Relaxed structures: Cm B4C(010) on Pnma SrCaGe(101)

3 cells of B4C(010) on 2 of SrCaGe(101), with [102] along [010]; the film is strained by +3.7% and −0.2% in the plane and −0.5% along its normal. The learned potential PET-MAD placed the film on the substrate, for up to three pairs of terminations. DFT then relaxed up to 6 Å on each side of the interface, with the rest of the substrate held and the rest of the film rigid, and the same atoms of each slab alone.

The interface (216 B, 54 C, 32 Ca, 32 Ge and 32 Sr atoms), relaxed in r2SCAN+rVV10:
366
Lattice="9.8453 0 0 0 12.1871 0 0 0 53.76" pbc="T T F"
Sr 3.701 10.881 6.875
Sr 8.624 10.881 6.875
Ge 1.232 0.916 7.364
Ge 6.155 0.916 7.364
Sr 1.228 4.001 7.37
Sr 6.151 4.001 7.37
Ca 3.688 7.086 7.693
Ca 8.61 7.086 7.693
Ge 1.225 8.584 8.258
Ge 6.147 8.584 8.258
Ca 3.694 1.687 8.703
Ca 8.617 1.687 8.703
Ca 1.236 11.292 9.623
Ca 6.158 11.292 9.623
Ge 3.69 4.643 9.678
Ge 8.613 4.643 9.678
Ca 1.23 6.311 10.329
Ca 6.153 6.311 10.329
Sr 3.693 8.887 10.902
Sr 8.616 8.887 10.902
Sr 1.232 2.481 11.111
Sr 6.154 2.481 11.111
Ge 3.694 12.121 11.23
Ge 8.617 12.121 11.23
Sr 3.692 5.256 13.033
Sr 8.615 5.256 13.033
Ge 1.231 7.857 13.053
Ge 6.153 7.857 13.053
Sr 1.231 11.118 13.294
Sr 6.153 11.118 13.294
Ca 3.692 1.522 13.763
Ca 8.615 1.522 13.763
Ge 1.231 3.21 14.336
Ge 6.153 3.21 14.336
Ca 3.692 8.628 14.661
Ca 8.615 8.628 14.661
Ca 1.231 6.03 15.55
Ca 6.153 6.03 15.55
Ge 3.692 11.447 15.874
Ge 8.615 11.447 15.874
Ca 1.231 0.948 16.448
Ca 6.153 0.948 16.448
Sr 3.692 3.54 16.917
Sr 8.615 3.54 16.917
Ge 3.692 6.8 17.158
Ge 8.615 6.8 17.158
Sr 1.231 9.402 17.178
Sr 6.153 9.402 17.178
Ge 1.231 2.489 19.103
Ge 6.153 2.489 19.103
Sr 3.692 12.074 19.083
Sr 8.615 12.074 19.083
Sr 1.231 5.749 19.344
Sr 6.153 5.749 19.344
Ca 3.692 8.34 19.813
Ca 8.615 8.34 19.813
Ge 1.231 10.028 20.387
Ge 6.153 10.028 20.387
Ca 3.692 3.259 20.711
Ca 8.615 3.259 20.711
Ca 1.231 0.661 21.6
Ca 6.153 0.661 21.6
Ge 3.692 6.078 21.925
Ge 8.615 6.078 21.925
Ca 1.231 7.766 22.498
Ca 6.153 7.766 22.498
Sr 3.692 10.358 22.968
Sr 8.615 10.358 22.968
Ge 3.692 1.431 23.208
Ge 8.615 1.431 23.208
Sr 1.231 4.033 23.228
Sr 6.153 4.033 23.228
Sr 3.603 6.688 25.027
Sr 8.764 6.741 25.144
Ge 1.171 9.305 25.103
Sr 1.337 0.394 25.204
Ge 6.303 9.191 25.347
Sr 6.037 0.351 25.399
Ca 3.765 2.99 25.895
Ca 8.536 3.108 26.07
Ge 1.276 4.592 26.278
Ge 6.163 4.781 26.569
Ca 3.668 9.834 26.632
Ca 8.724 10.035 27.008
Ge 3.551 0.455 27.4
Ca 6.603 7.506 28.102
Sr 3.714 5.921 28.39
Ge 8.306 0.891 28.629
Ca 1.283 2.271 28.57
Ca 0.182 5.778 28.805
Sr 1.731 10.968 29.281
Ca 4.49 2.392 29.443
Sr 5.529 11.382 29.44
Ge 9.222 8.771 29.945
Sr 7.148 4.178 30.061
Ge 1.927 7.745 30.16
B 6.029 8.724 30.326
B 9.603 0.34 30.376
B 1.299 3.985 30.359
B 2.993 4.448 30.374
B 8.022 11.918 30.415
B 4.464 7.938 30.502
B 5.844 6.942 30.747
B 8.332 1.353 30.865
B 2.528 2.823 30.889
B 1.815 5.606 30.948
B 9.218 10.796 30.933
B 4.62 9.574 31.086
B 2.874 10.201 31.487
B 8.72 6.327 31.572
B 7.059 0.407 31.749
C 5.51 0.625 31.712
B 0.037 1.548 31.745
C 8.666 7.788 31.664
B 7.031 8.002 31.671
B 5.475 2.033 31.79
C 1.108 2.904 31.793
C 5.379 3.446 31.819
B 3.833 3.82 31.77
B 0.513 4.601 31.798
C 8.844 4.955 31.844
B 3.337 5.558 31.824
C 2.227 8.793 31.792
B 6.414 9.687 31.798
C 7.651 10.948 31.787
C 2.205 11.499 31.835
B 0.698 11.851 31.778
C 4.44 6.846 31.86
B 3.73 8.422 31.978
B 8.23 1.516 32.649
B 5.969 6.823 32.633
B 2.649 2.78 32.678
B 1.703 5.588 32.728
B 9.256 10.882 32.682
B 4.881 9.574 32.82
B 4.668 0.41 33.08
B 9.626 0.423 33.149
B 6.261 3.855 33.079
B 7.944 4.536 33.098
B 9.533 7.991 33.059
B 1.356 8.604 33.093
B 2.999 11.992 33.076
B 1.335 3.891 33.223
B 3.035 4.459 33.213
B 6.286 8.526 33.203
B 7.906 11.993 33.189
B 4.641 7.864 33.307
B 3.289 1.488 33.635
B 7.633 2.816 33.634
B 6.584 5.555 33.633
B 1.05 6.897 33.641
B 0.012 9.633 33.668
B 4.311 10.919 33.702
B 2.169 0.404 34.538
C 0.573 0.676 34.535
B 4.916 1.544 34.538
B 8.765 3.897 34.538
B 5.456 4.462 34.542
B 8.188 5.62 34.543
C 9.351 6.918 34.527
B 2.189 7.96 34.548
B 8.727 8.534 34.545
C 7.142 8.796 34.539
B 1.638 9.685 34.547
C 7.083 11.674 34.543
B 5.482 12.017 34.54
B 0.543 2.114 34.554
C 6.096 2.841 34.553
C 0.506 3.555 34.561
C 3.874 4.699 34.556
B 3.789 6.126 34.603
C 3.769 7.563 34.607
B 7.101 10.232 34.553
C 2.797 10.977 34.577
B 7.619 2.811 35.449
B 1.055 6.873 35.449
B 4.337 10.936 35.449
B 3.297 1.5 35.463
B 6.579 5.562 35.463
B 0.016 9.625 35.463
B 9.586 0.435 35.913
B 1.351 3.87 35.899
B 3.023 4.498 35.913
B 4.633 7.933 35.899
B 6.304 8.56 35.913
B 7.915 11.995 35.899
B 4.665 0.433 35.976
B 6.274 3.868 35.988
B 7.947 4.496 35.976
B 9.555 7.93 35.988
B 1.383 8.558 35.976
B 2.992 11.993 35.988
B 8.217 1.503 36.427
B 2.697 2.811 36.435
B 1.654 5.566 36.427
B 5.979 6.873 36.435
B 4.936 9.628 36.427
B 9.261 10.935 36.435
B 7.084 0.413 37.336
C 5.5 0.679 37.336
B 9.826 1.566 37.335
B 5.403 2.115 37.339
C 1.143 2.882 37.334
C 5.431 3.55 37.335
B 3.844 3.917 37.334
B 0.52 4.475 37.336
C 8.782 4.742 37.336
B 3.263 5.628 37.335
B 8.685 6.177 37.339
C 4.424 6.944 37.334
C 8.713 7.612 37.335
B 7.126 7.979 37.334
B 3.802 8.537 37.336
C 2.218 8.804 37.336
B 6.544 9.691 37.335
B 2.122 10.24 37.339
C 7.706 11.006 37.334
C 2.15 11.675 37.335
B 0.562 12.041 37.334
B 8.22 1.5 38.245
B 2.696 2.811 38.232
B 1.657 5.562 38.245
B 5.978 6.873 38.232
B 4.938 9.625 38.245
B 9.26 10.936 38.232
B 4.663 0.435 38.696
B 6.274 3.87 38.681
B 7.945 4.498 38.696
B 9.556 7.933 38.681
B 1.382 8.56 38.696
B 2.992 11.995 38.681
B 9.587 0.433 38.758
B 1.351 3.868 38.771
B 3.024 4.496 38.758
B 4.633 7.93 38.771
B 6.306 8.558 38.758
B 7.915 11.993 38.771
B 3.295 1.503 39.21
B 7.62 2.811 39.218
B 6.577 5.566 39.21
B 1.056 6.873 39.218
B 0.013 9.628 39.21
B 4.338 10.935 39.218
B 2.161 0.413 40.118
C 0.578 0.679 40.118
B 4.903 1.566 40.117
B 0.481 2.115 40.121
C 6.065 2.882 40.117
C 0.509 3.55 40.118
B 8.767 3.917 40.116
B 5.443 4.475 40.118
C 3.859 4.742 40.118
B 8.185 5.628 40.117
B 3.762 6.177 40.121
C 9.347 6.944 40.117
C 3.79 7.612 40.118
B 2.203 7.979 40.116
B 8.724 8.537 40.118
C 7.141 8.804 40.118
B 1.622 9.691 40.117
B 7.044 10.24 40.121
C 2.784 11.006 40.117
C 7.072 11.675 40.118
B 5.485 12.041 40.116
B 3.297 1.5 41.027
B 7.619 2.811 41.014
B 6.579 5.562 41.027
B 1.055 6.873 41.014
B 0.016 9.625 41.027
B 4.337 10.936 41.014
B 4.665 0.433 41.54
B 9.586 0.435 41.478
B 1.351 3.87 41.464
B 3.023 4.498 41.478
B 7.947 4.496 41.54
B 4.633 7.933 41.464
B 1.383 8.558 41.54
B 6.304 8.56 41.478
B 7.915 11.995 41.464
B 6.274 3.868 41.553
B 9.555 7.93 41.553
B 2.992 11.993 41.553
B 8.217 1.503 41.992
B 2.697 2.811 42
B 1.654 5.566 41.992
B 5.979 6.873 42
B 4.936 9.628 41.992
B 9.261 10.935 42
B 7.087 0.411 42.899
C 5.499 0.687 42.905
B 9.84 1.567 42.9
B 5.451 2.12 42.86
C 1.15 2.857 42.893
C 5.437 3.555 42.897
B 3.839 3.903 42.903
B 0.524 4.474 42.899
C 8.78 4.75 42.905
B 3.277 5.63 42.9
B 8.733 6.183 42.86
C 4.432 6.919 42.893
C 8.719 7.618 42.897
B 7.121 7.965 42.903
B 3.806 8.536 42.899
C 2.217 8.812 42.905
B 6.559 9.692 42.9
B 2.169 10.245 42.86
C 7.714 10.981 42.893
C 2.155 11.68 42.897
B 0.557 12.028 42.903
B 8.221 1.496 43.793
B 2.688 2.82 43.786
B 1.658 5.559 43.793
B 5.97 6.882 43.786
B 4.939 9.621 43.793
B 9.252 10.944 43.786
B 6.259 3.865 44.241
B 9.541 7.927 44.241
B 2.978 11.989 44.241
B 4.67 0.445 44.263
B 9.573 0.442 44.344
B 1.351 3.879 44.347
B 3.009 4.505 44.344
B 7.952 4.507 44.263
B 4.632 7.941 44.347
B 1.388 8.57 44.263
B 6.291 8.567 44.344
B 7.914 12.003 44.347
B 3.287 1.515 44.737
B 7.637 2.794 44.741
B 6.569 5.577 44.737
B 1.073 6.856 44.741
B 0.005 9.64 44.737
B 4.355 10.919 44.741
C 0.61 0.778 45.573
C 0.467 3.517 45.569
C 3.892 4.84 45.573
C 3.749 7.58 45.569
C 7.173 8.903 45.573
C 7.031 11.642 45.569
B 2.087 0.43 45.678
B 4.949 1.578 45.698
C 6.021 2.848 45.678
B 8.835 3.906 45.7
B 5.369 4.493 45.678
B 8.231 5.641 45.698
C 9.303 6.91 45.678
B 2.272 7.968 45.7
B 8.651 8.555 45.678
B 1.667 9.703 45.698
C 2.739 10.972 45.678
B 5.554 12.03 45.7
B 0.541 2.153 45.918
B 3.823 6.215 45.918
B 7.104 10.277 45.918
B 7.52 2.937 46.446
B 0.957 6.999 46.446
B 4.238 11.061 46.446
B 3.364 1.373 46.459
B 6.645 5.435 46.459
B 0.082 9.497 46.459
B 4.563 0.408 46.99
B 6.319 3.899 46.979
B 7.845 4.471 46.99
B 9.601 7.961 46.979
B 1.281 8.533 46.99
B 3.037 12.024 46.979

The strained slab of Cm B4C(010) alone (216 B and 54 C atoms), relaxed in r2SCAN+rVV10:
270
Lattice="9.8453 0 0 0 12.1871 0 0 0 30.24" pbc="T T F"
B 9.515 0.495 6.883
B 1.452 3.955 6.904
B 2.951 4.558 6.883
B 4.733 8.017 6.904
B 6.233 8.62 6.883
B 8.015 12.08 6.904
B 8.307 1.467 7.377
B 2.667 3.008 7.371
B 1.743 5.529 7.377
B 5.948 7.07 7.371
B 5.025 9.592 7.377
B 9.23 11.133 7.371
B 5.534 2.171 7.884
B 8.815 6.233 7.884
B 2.252 10.295 7.884
B 3.989 3.952 8.137
B 7.271 8.014 8.137
B 0.707 12.076 8.137
B 7.021 0.518 8.171
C 5.537 0.773 8.182
B 0.068 1.636 8.188
C 1.18 2.903 8.204
C 5.462 3.55 8.22
B 0.457 4.58 8.17
C 8.819 4.836 8.182
B 3.35 5.698 8.188
C 4.462 6.965 8.204
C 8.744 7.612 8.22
B 3.739 8.642 8.171
C 2.255 8.898 8.182
B 6.632 9.761 8.188
C 7.744 11.027 8.204
C 2.181 11.674 8.22
B 8.287 1.576 9.102
B 2.757 2.819 9.076
B 1.723 5.638 9.101
B 6.039 6.881 9.076
B 5.005 9.701 9.102
B 9.321 10.944 9.076
B 4.714 0.492 9.479
B 6.327 3.91 9.463
B 7.996 4.554 9.479
B 9.608 7.972 9.463
B 1.432 8.617 9.479
B 3.045 12.034 9.463
B 9.659 0.499 9.582
B 1.389 3.921 9.601
B 3.095 4.562 9.582
B 4.67 7.983 9.601
B 6.377 8.624 9.582
B 7.952 12.046 9.601
B 3.364 1.535 10.05
B 6.646 5.597 10.05
B 0.082 9.659 10.05
B 7.661 2.864 10.056
B 1.097 6.926 10.056
B 4.379 10.989 10.056
B 2.232 0.447 10.937
C 0.643 0.716 10.944
B 4.975 1.595 10.937
C 6.143 2.889 10.949
C 0.57 3.593 10.945
B 8.816 3.939 10.936
B 5.514 4.51 10.937
C 3.925 4.779 10.943
B 8.257 5.658 10.937
C 9.425 6.952 10.949
C 3.852 7.655 10.945
B 2.253 8.001 10.936
B 8.796 8.572 10.937
C 7.207 8.841 10.944
B 1.694 9.72 10.937
C 2.861 11.014 10.949
C 7.134 11.717 10.945
B 5.535 12.063 10.936
B 0.59 2.151 10.957
B 3.872 6.214 10.957
B 7.154 10.276 10.957
B 7.68 2.852 11.843
B 1.116 6.914 11.843
B 4.398 10.976 11.843
B 3.358 1.541 11.857
B 6.64 5.603 11.857
B 0.076 9.665 11.857
B 9.647 0.476 12.307
B 1.412 3.911 12.293
B 3.083 4.538 12.307
B 4.694 7.973 12.293
B 6.365 8.601 12.307
B 7.976 12.036 12.293
B 4.725 0.474 12.37
B 6.334 3.909 12.382
B 8.007 4.537 12.37
B 9.616 7.971 12.382
B 1.444 8.599 12.37
B 3.053 12.033 12.382
B 8.278 1.544 12.821
B 2.758 2.851 12.829
B 1.715 5.606 12.821
B 6.04 6.913 12.829
B 4.996 9.669 12.821
B 9.321 10.976 12.829
B 7.144 0.453 13.729
C 5.561 0.72 13.729
B 0.041 1.607 13.729
B 5.464 2.156 13.733
C 1.203 2.922 13.728
C 5.492 3.591 13.729
B 3.905 3.957 13.728
B 0.581 4.516 13.729
C 8.843 4.782 13.729
B 3.323 5.669 13.729
B 8.746 6.218 13.733
C 4.485 6.985 13.728
C 8.774 7.653 13.729
B 7.186 8.02 13.728
B 3.863 8.578 13.729
C 2.279 8.845 13.729
B 6.605 9.731 13.729
B 2.182 10.28 13.733
C 7.767 11.047 13.728
C 2.21 11.715 13.729
B 0.623 12.082 13.728
B 8.281 1.541 14.639
B 2.757 2.852 14.625
B 1.717 5.603 14.639
B 6.039 6.914 14.625
B 4.999 9.665 14.639
B 9.321 10.976 14.625
B 4.724 0.476 15.089
B 6.335 3.911 15.075
B 8.006 4.538 15.089
B 9.617 7.973 15.075
B 1.442 8.601 15.089
B 3.053 12.036 15.075
B 9.648 0.474 15.152
B 1.412 3.909 15.165
B 3.085 4.537 15.152
B 4.693 7.971 15.165
B 6.366 8.599 15.152
B 7.975 12.033 15.165
B 3.356 1.544 15.603
B 7.681 2.851 15.611
B 6.637 5.606 15.603
B 1.117 6.913 15.611
B 0.074 9.669 15.603
B 4.399 10.976 15.611
B 2.222 0.453 16.512
C 0.638 0.72 16.512
B 4.964 1.607 16.511
B 0.541 2.156 16.515
C 6.126 2.922 16.51
C 0.569 3.591 16.511
B 8.827 3.957 16.51
B 5.503 4.516 16.512
C 3.92 4.782 16.512
B 8.246 5.669 16.511
B 3.823 6.218 16.515
C 9.408 6.985 16.51
C 3.851 7.653 16.511
B 2.264 8.02 16.51
B 8.785 8.578 16.512
C 7.202 8.845 16.512
B 1.682 9.731 16.511
B 7.105 10.28 16.515
C 2.844 11.047 16.51
C 7.133 11.715 16.511
B 5.546 12.082 16.51
B 3.358 1.541 17.421
B 7.68 2.852 17.408
B 6.64 5.603 17.421
B 1.116 6.914 17.408
B 0.076 9.665 17.421
B 4.398 10.976 17.408
B 4.725 0.474 17.934
B 9.647 0.476 17.872
B 1.412 3.911 17.858
B 6.334 3.909 17.947
B 3.083 4.538 17.872
B 8.007 4.537 17.934
B 4.694 7.973 17.858
B 9.616 7.971 17.947
B 1.444 8.599 17.934
B 6.365 8.601 17.872
B 3.053 12.033 17.947
B 7.976 12.036 17.858
B 8.278 1.544 18.386
B 2.758 2.851 18.393
B 1.715 5.606 18.386
B 6.04 6.913 18.393
B 4.996 9.669 18.386
B 9.321 10.976 18.393
B 7.148 0.452 19.293
C 5.559 0.728 19.299
B 0.056 1.608 19.294
B 5.512 2.161 19.254
C 1.211 2.897 19.287
C 5.497 3.596 19.29
B 3.9 3.944 19.297
B 0.585 4.514 19.293
C 8.841 4.79 19.299
B 3.337 5.671 19.294
B 8.793 6.223 19.254
C 4.493 6.96 19.287
C 8.779 7.658 19.29
B 7.182 8.006 19.297
B 3.866 8.577 19.293
C 2.277 8.852 19.299
B 6.619 9.733 19.294
B 2.23 10.286 19.254
C 7.774 11.022 19.287
C 2.216 11.721 19.29
B 0.618 12.069 19.297
B 8.282 1.537 20.187
B 2.749 2.86 20.18
B 1.718 5.599 20.187
B 6.031 6.923 20.18
B 5 9.662 20.187
B 9.313 10.985 20.18
B 6.32 3.905 20.635
B 9.602 7.968 20.635
B 3.038 12.03 20.635
B 4.731 0.486 20.657
B 9.634 0.483 20.738
B 1.411 3.919 20.741
B 3.07 4.545 20.738
B 8.012 4.548 20.657
B 4.693 7.982 20.741
B 1.449 8.61 20.657
B 6.352 8.608 20.738
B 7.975 12.044 20.741
B 3.347 1.556 21.131
B 7.697 2.835 21.134
B 6.629 5.618 21.131
B 1.134 6.897 21.134
B 0.066 9.68 21.131
B 4.416 10.959 21.134
C 0.67 0.819 21.967
C 0.528 3.558 21.963
C 3.952 4.881 21.967
C 3.81 7.62 21.963
C 7.234 8.944 21.967
C 7.091 11.683 21.963
B 2.148 0.471 22.072
B 5.01 1.619 22.091
C 6.081 2.888 22.072
B 8.896 3.946 22.094
B 5.43 4.534 22.072
B 8.291 5.681 22.091
C 9.363 6.95 22.072
B 2.333 8.009 22.094
B 8.712 8.596 22.072
B 1.728 9.744 22.091
C 2.8 11.013 22.072
B 5.614 12.071 22.094
B 0.602 2.193 22.312
B 3.883 6.256 22.312
B 7.165 10.318 22.312
B 7.581 2.977 22.84
B 1.017 7.04 22.84
B 4.299 11.102 22.84
B 3.424 1.413 22.853
B 6.706 5.476 22.853
B 0.142 9.538 22.853
B 4.624 0.449 23.384
B 6.38 3.94 23.373
B 7.906 4.511 23.384
B 9.661 8.002 23.373
B 1.342 8.574 23.384
B 3.098 12.064 23.373

The interface (216 B, 54 C, 32 Ca, 32 Ge and 32 Sr atoms), relaxed in r2SCAN+rVV10:
366
Lattice="9.8453 0 0 0 12.1871 0 0 0 53.76" pbc="T T F"
Sr 3.701 10.881 6.795
Sr 8.624 10.881 6.795
Ge 1.232 0.916 7.283
Ge 6.155 0.916 7.283
Sr 1.228 4.001 7.289
Sr 6.151 4.001 7.289
Ca 3.688 7.086 7.613
Ca 8.61 7.086 7.613
Ge 1.225 8.584 8.177
Ge 6.147 8.584 8.177
Ca 3.694 1.687 8.622
Ca 8.617 1.687 8.622
Ca 1.236 11.292 9.542
Ca 6.158 11.292 9.542
Ge 3.69 4.643 9.597
Ge 8.613 4.643 9.597
Ca 1.23 6.311 10.248
Ca 6.153 6.311 10.248
Sr 3.693 8.887 10.821
Sr 8.616 8.887 10.821
Sr 1.232 2.481 11.03
Sr 6.154 2.481 11.03
Ge 3.694 12.121 11.15
Ge 8.617 12.121 11.15
Sr 3.692 5.256 12.952
Sr 8.615 5.256 12.952
Ge 1.231 7.857 12.973
Ge 6.153 7.857 12.973
Sr 1.231 11.118 13.213
Sr 6.153 11.118 13.213
Ca 3.692 1.522 13.682
Ca 8.615 1.522 13.682
Ge 1.231 3.21 14.256
Ge 6.153 3.21 14.256
Ca 3.692 8.628 14.58
Ca 8.615 8.628 14.58
Ca 1.231 6.03 15.469
Ca 6.153 6.03 15.469
Ge 3.692 11.447 15.794
Ge 8.615 11.447 15.794
Ca 1.231 0.948 16.368
Ca 6.153 0.948 16.368
Sr 3.692 3.54 16.837
Sr 8.615 3.54 16.837
Ge 3.692 6.8 17.077
Ge 8.615 6.8 17.077
Sr 1.231 9.402 17.097
Sr 6.153 9.402 17.097
Ge 1.231 2.489 19.023
Ge 6.153 2.489 19.023
Sr 3.692 12.074 19.003
Sr 8.615 12.074 19.003
Sr 1.231 5.749 19.263
Sr 6.153 5.749 19.263
Ca 3.692 8.34 19.733
Ca 8.615 8.34 19.733
Ge 1.231 10.028 20.306
Ge 6.153 10.028 20.306
Ca 3.692 3.259 20.631
Ca 8.615 3.259 20.631
Ca 1.231 0.661 21.52
Ca 6.153 0.661 21.52
Ge 3.692 6.078 21.844
Ge 8.615 6.078 21.844
Ca 1.231 7.766 22.418
Ca 6.153 7.766 22.418
Sr 3.692 10.358 22.887
Sr 8.615 10.358 22.887
Ge 3.692 1.431 23.128
Ge 8.615 1.431 23.128
Sr 1.231 4.033 23.148
Sr 6.153 4.033 23.148
Sr 8.496 6.721 24.959
Ge 6.273 9.219 24.966
Sr 6.067 0.509 25.144
Sr 1.29 0.434 25.316
Sr 3.815 6.586 25.282
Ge 0.984 9.292 25.37
Ca 3.665 2.941 25.878
Ca 8.666 3.059 25.939
Ge 6.132 4.436 26.205
Ca 3.893 9.873 26.445
Ge 1.253 4.602 26.501
Ca 8.193 10.237 26.908
Ge 3.892 0.401 27.378
Ca 0.883 7.28 27.676
Ge 9.144 0.983 28.088
Ca 6.53 6.637 28.106
Ge 3.892 7.826 28.612
Sr 1.305 10.776 28.559
Ca 6.221 2.216 28.713
Sr 3.236 4.961 29.132
Ca 2.423 1.78 29.381
Sr 9.417 3.881 29.646
Sr 5.248 10.991 29.605
B 2.15 7.845 29.804
B 8.361 12.007 29.763
B 0.069 0.713 30.209
Ge 7.771 8.548 30.245
B 3.501 8.965 30.33
B 8.26 1.268 30.427
B 6.91 5.297 30.39
B 5.382 6.036 30.422
B 5.569 4.322 30.483
B 1.891 9.249 30.558
B 4.731 2.913 30.796
B 7.893 10.768 30.82
B 1.488 6.761 30.906
B 7.17 3.76 31.195
B 4.691 7.466 31.236
B 0.888 11.659 31.151
B 5.925 1.684 31.507
C 7.53 2.232 31.458
C 4.582 8.97 31.538
C 1.039 10.171 31.483
C 1.122 0.874 31.585
C 3.238 2.771 31.633
C 7.862 5.069 31.63
B 9.255 9.834 31.605
B 2.73 5.75 31.72
C 4.278 6.151 31.718
B 6.121 9.388 31.665
B 2.669 1.248 31.788
B 2.157 4.099 31.76
C 0.159 6.849 31.84
B 5.556 0.073 31.88
B 9.338 5.373 31.886
B 8.921 8.071 31.863
C 6.641 10.987 31.883
B 4.888 2.884 32.523
B 3.873 0.115 32.562
B 0.597 4.182 32.614
B 7.22 8.22 32.562
B 8.185 10.979 32.585
B 1.693 6.865 32.656
B 8.439 1.875 32.898
B 3.679 9.268 32.932
B 1.938 9.919 32.908
B 0.299 1.2 32.955
B 6.945 5.228 32.998
B 5.21 5.854 32.995
B 5.194 1.218 33.117
B 8.558 9.278 33.116
B 3.566 1.761 33.159
B 1.984 5.174 33.159
B 0.376 5.835 33.241
B 6.875 9.893 33.155
B 8.802 0.129 33.48
B 9.813 2.877 33.505
B 5.544 4.157 33.511
B 6.566 6.917 33.497
B 2.296 8.222 33.499
B 3.284 10.98 33.478
B 0.574 0.064 34.384
C 6.086 0.944 34.429
B 7.667 1.21 34.394
B 1.132 1.781 34.41
C 8.295 2.827 34.401
B 2.765 3.543 34.45
B 7.154 4.115 34.419
B 4.415 5.25 34.436
B 7.72 5.839 34.437
C 5.039 6.88 34.417
B 3.886 8.181 34.401
C 9.405 9.059 34.449
B 1.138 9.325 34.395
B 4.437 9.901 34.407
C 1.75 10.943 34.378
B 6.023 11.691 34.392
C 2.717 2.11 34.458
C 2.854 4.967 34.475
C 9.294 6.192 34.482
B 9.335 7.629 34.468
C 6.025 10.242 34.455
B 8.815 0.108 35.335
B 0.009 2.86 35.321
B 5.533 4.17 35.335
B 6.573 6.922 35.321
B 2.251 8.233 35.335
B 3.291 10.984 35.321
B 0.337 1.175 35.848
B 5.258 1.173 35.785
B 3.587 1.8 35.771
B 1.976 5.235 35.785
B 6.9 5.237 35.848
B 0.305 5.863 35.771
B 3.618 9.299 35.848
B 8.54 9.298 35.785
B 6.869 9.925 35.771
B 8.509 1.802 35.86
B 5.227 5.865 35.86
B 1.946 9.927 35.86
B 3.889 0.105 36.299
B 4.933 2.86 36.307
B 0.608 4.167 36.299
B 1.651 6.922 36.307
B 7.171 8.23 36.299
B 8.214 10.985 36.307
B 5.498 0.042 37.207
C 1.172 0.929 37.208
B 2.756 1.196 37.207
B 6.079 1.754 37.206
C 7.667 2.121 37.207
C 3.378 2.789 37.206
B 7.639 3.556 37.211
B 2.216 4.105 37.207
C 7.736 4.991 37.208
B 9.319 5.258 37.207
B 2.798 5.816 37.206
C 4.385 6.183 37.207
C 0.096 6.851 37.206
B 4.357 7.618 37.211
B 8.78 8.167 37.207
C 4.454 9.054 37.208
B 6.037 9.32 37.207
B 9.361 9.879 37.206
C 1.103 10.245 37.207
C 6.66 10.914 37.206
B 1.075 11.68 37.211
B 3.892 0.108 38.117
B 4.932 2.86 38.103
B 0.61 4.17 38.117
B 1.65 6.922 38.103
B 7.174 8.233 38.117
B 8.213 10.984 38.103
B 0.335 1.173 38.567
B 5.259 1.175 38.63
B 3.586 1.802 38.642
B 8.509 1.8 38.553
B 1.978 5.237 38.63
B 6.899 5.235 38.567
B 0.305 5.865 38.642
B 5.228 5.863 38.553
B 3.617 9.298 38.567
B 8.541 9.299 38.63
B 1.946 9.925 38.553
B 6.868 9.927 38.642
B 8.812 0.105 39.081
B 0.01 2.86 39.089
B 5.53 4.167 39.081
B 6.574 6.922 39.089
B 2.248 8.23 39.081
B 3.292 10.985 39.089
B 0.575 0.042 39.989
C 6.095 0.929 39.99
B 7.678 1.196 39.99
B 1.157 1.754 39.988
C 2.744 2.121 39.989
C 8.301 2.789 39.988
B 2.716 3.556 39.993
B 7.139 4.105 39.989
C 2.813 4.991 39.99
B 4.396 5.258 39.99
B 7.72 5.816 39.988
C 9.308 6.183 39.989
C 5.019 6.851 39.988
B 9.28 7.618 39.993
B 3.857 8.167 39.989
C 9.377 9.054 39.99
B 1.115 9.32 39.99
B 4.439 9.879 39.988
C 6.026 10.245 39.989
C 1.737 10.914 39.988
B 5.998 11.68 39.993
B 8.815 0.108 40.899
B 0.009 2.86 40.886
B 5.533 4.17 40.899
B 6.573 6.922 40.886
B 2.251 8.233 40.899
B 3.291 10.984 40.886
B 5.258 1.173 41.35
B 3.587 1.8 41.336
B 1.976 5.235 41.35
B 0.305 5.863 41.336
B 8.54 9.298 41.35
B 6.869 9.925 41.336
B 0.337 1.175 41.412
B 8.509 1.802 41.425
B 6.9 5.237 41.412
B 5.227 5.865 41.425
B 3.618 9.299 41.412
B 1.946 9.927 41.425
B 3.889 0.105 41.864
B 4.933 2.86 41.872
B 0.608 4.167 41.864
B 1.651 6.922 41.872
B 7.171 8.23 41.864
B 8.214 10.985 41.872
C 1.193 0.921 42.743
C 7.65 2.112 42.734
B 7.678 3.55 42.742
C 7.757 4.984 42.743
C 4.369 6.174 42.734
B 4.396 7.613 42.742
C 4.475 9.046 42.743
C 1.087 10.237 42.734
B 1.114 11.675 42.742
B 5.519 0.043 42.786
B 2.761 1.205 42.77
B 6.076 1.767 42.77
C 3.379 2.811 42.793
B 2.237 4.106 42.786
B 9.324 5.268 42.77
B 2.794 5.83 42.77
C 0.097 6.873 42.793
B 8.801 8.168 42.786
B 6.042 9.33 42.77
B 9.358 9.892 42.77
C 6.661 10.935 42.793
B 3.903 0.107 43.664
B 4.923 2.871 43.701
B 0.621 4.169 43.664
B 1.641 6.934 43.701
B 7.185 8.232 43.664
B 8.205 10.996 43.701
B 0.303 1.204 44.037
B 8.515 1.786 44.036
B 6.867 5.266 44.037
B 5.233 5.848 44.036
B 3.585 9.328 44.037
B 1.951 9.91 44.036
B 5.301 1.151 44.212
B 3.565 1.809 44.221
B 2.019 5.214 44.212
B 0.284 5.872 44.221
B 8.582 9.276 44.212
B 6.847 9.934 44.221
B 9.836 2.845 44.538
B 6.555 6.907 44.538
B 3.273 10.97 44.538
B 8.808 0.127 44.644
B 5.527 4.189 44.644
B 2.245 8.252 44.644
B 0.558 0.039 45.35
B 7.122 4.101 45.35
B 3.84 8.164 45.35
B 7.696 1.28 45.475
B 1.045 1.731 45.52
C 8.257 2.82 45.47
B 4.415 5.343 45.475
B 7.609 5.794 45.52
C 4.975 6.882 45.47
B 1.133 9.405 45.475
B 4.327 9.856 45.52
C 1.694 10.945 45.47
C 6.181 0.911 45.624
C 2.659 2.059 45.601
C 2.899 4.973 45.624
C 9.222 6.122 45.601
C 9.463 9.036 45.624
C 5.941 10.184 45.601
B 2.438 3.532 45.987
B 9.002 7.595 45.987
B 5.72 11.657 45.987
B 9.634 2.776 46.285
B 6.352 6.838 46.285
B 3.071 10.901 46.285
B 3.477 1.12 46.423
B 0.195 5.182 46.423
B 6.758 9.244 46.423
B 5.128 0.898 46.74
B 1.846 4.96 46.74
B 8.409 9.023 46.74
B 0.85 3.792 47.021
B 7.414 7.854 47.021
B 4.132 11.917 47.021
